Relaxed surfaces of ThNiGe2 (Cmcm)

Miller indices refer to the conventional cell with roughly a = 4.2 Å, b = 16.7 Å, c = 4.1 Å. A slab's termination, or an adsorbate's site, needn't be the most stable one. Unless it was free, the lattice is the bulk crystal's, which may come from another functional.

A (131) slab (16 Ge, 8 Ni and 8 Th atoms), relaxed in r2SCAN:
32
Lattice="6.0079 0 0 1.5242 9.4117 0 0 0 25.0881" pbc="T T F"
Ni 5.233 4.122 8.338
Ge 6.929 8.06 8.34
Ge 3.564 2.448 8.444
Ge 0.869 2.434 8.466
Ge 5.095 6.407 8.485
Th 2.172 5.287 8.565
Th 3.744 9.135 8.926
Ni 5.2 0.802 9.264
Ni 2.215 2.784 10.537
Th 5.208 3.899 10.94
Ge 3.845 6.734 10.94
Ge 0.634 1.121 11.186
Ge 3.798 1.137 11.206
Ge 2.182 4.895 11.516
Th 6.759 7.744 11.479
Ni 3.742 8.866 11.937
Ni 5.225 1.329 13.151
Th 2.209 2.451 13.609
Ge 6.786 5.3 13.572
Ge 2.325 9.074 13.902
Ge 5.17 9.058 13.882
Ge 5.122 3.461 14.148
Th 3.759 6.296 14.148
Ni 6.752 7.411 14.551
Ni 3.767 9.393 15.824
Th 5.223 1.06 16.162
Th 6.796 4.908 16.523
Ge 3.872 3.787 16.603
Ge 5.403 7.747 16.644
Ge 2.091 7.76 16.622
Ge 2.039 2.135 16.748
Ni 3.734 6.073 16.75

A (001) slab (12 Ge, 6 Ni and 6 Th atoms), relaxed in r2SCAN:
24
Lattice="4.2377 0 0 2.1189 8.263 0 0 0 26.2666" pbc="T T F"
Ge 2.119 4.131 7.691
Ge 4.237 7.667 7.772
Th 4.238 1.862 8.014
Ni 4.237 5.277 7.992
Th 2.119 6.488 9.847
Ge 2.119 0.672 9.943
Ni 2.119 3.008 9.984
Ge 4.238 4.118 9.995
Th 4.238 1.774 12.099
Ge 2.119 4.153 12.076
Ni 4.238 5.253 12.079
Ge 4.237 7.57 12.069
Ge 2.12 0.693 14.198
Ni 2.119 3.01 14.188
Ge 4.238 4.11 14.191
Th 2.119 6.489 14.168
Ge 2.119 4.145 16.272
Ni 4.238 5.255 16.283
Ge 4.237 7.592 16.323
Th 4.238 1.775 16.419
Ni 2.119 2.986 18.274
Th 2.119 6.401 18.253
Ge 2.119 0.596 18.494
Ge 4.238 4.132 18.575

A (111) slab (32 Ge, 16 Ni and 16 Th atoms), relaxed in r2SCAN:
64
Lattice="8.5304 0 0 2.1052 11.8299 0 0 0 27.4464" pbc="T T F"
Ge 5.033 7.699 8.025
Ge 5.515 10.392 8.056
Ge 8.497 0.603 8.721
Ge 9.58 6.501 8.754
Th 1.711 3.556 9.088
Th 2.727 9.474 9.054
Ni 2.204 0.318 9.171
Ni 3.317 6.484 9.163
Ge 7.389 2.709 9.392
Ge 8.448 8.561 9.603
Th 6.784 5.78 9.74
Th 7.832 11.641 9.716
Ni 6.223 8.849 9.779
Ni 5.198 2.926 9.915
Ge 3.993 4.768 10.633
Ge 3.437 1.641 10.657
Ge 4.527 7.627 10.826
Ge 5.062 10.603 10.797
Ge 8.591 3.715 11.637
Ge 9.665 9.645 11.73
Th 0.669 0.671 11.865
Th 1.72 6.573 11.893
Ni 2.382 3.445 11.965
Ni 3.44 9.36 12.034
Ni 4.011 0.108 12.458
Ni 5.061 5.988 12.454
Th 5.713 2.859 12.573
Th 6.826 8.765 12.678
Ge 8.415 11.599 12.747
Ge 7.37 5.651 12.761
Ge 2.935 1.84 13.69
Ge 3.47 4.727 13.708
Ge 4.007 7.755 13.738
Ge 4.543 10.642 13.757
Ge 7.593 0.883 14.7
Ge 8.638 6.831 14.685
Th 9.182 3.717 14.769
Th 1.765 9.623 14.873
Ni 1.362 0.544 14.989
Ni 2.417 6.494 14.993
Ni 4.038 3.122 15.412
Ni 5.095 9.037 15.481
Th 5.758 5.91 15.553
Th 6.808 11.811 15.581
Ge 6.343 2.837 15.716
Ge 7.418 8.767 15.809
Ge 2.416 1.879 16.649
Ge 2.951 4.855 16.62
Ge 3.485 7.714 16.814
Ge 4.04 10.841 16.79
Ni 2.28 9.556 17.532
Th 8.176 0.841 17.73
Ni 1.255 3.633 17.668
Th 9.224 6.702 17.707
Ge 7.56 3.921 17.843
Ge 8.62 9.773 18.054
Ni 3.168 0.334 18.275
Ni 4.161 5.998 18.283
Th 4.751 3.008 18.393
Th 5.767 8.926 18.359
Ge 5.406 0.049 18.725
Ge 6.428 5.981 18.693
Ge 1.962 2.091 19.39
Ge 2.444 4.783 19.421
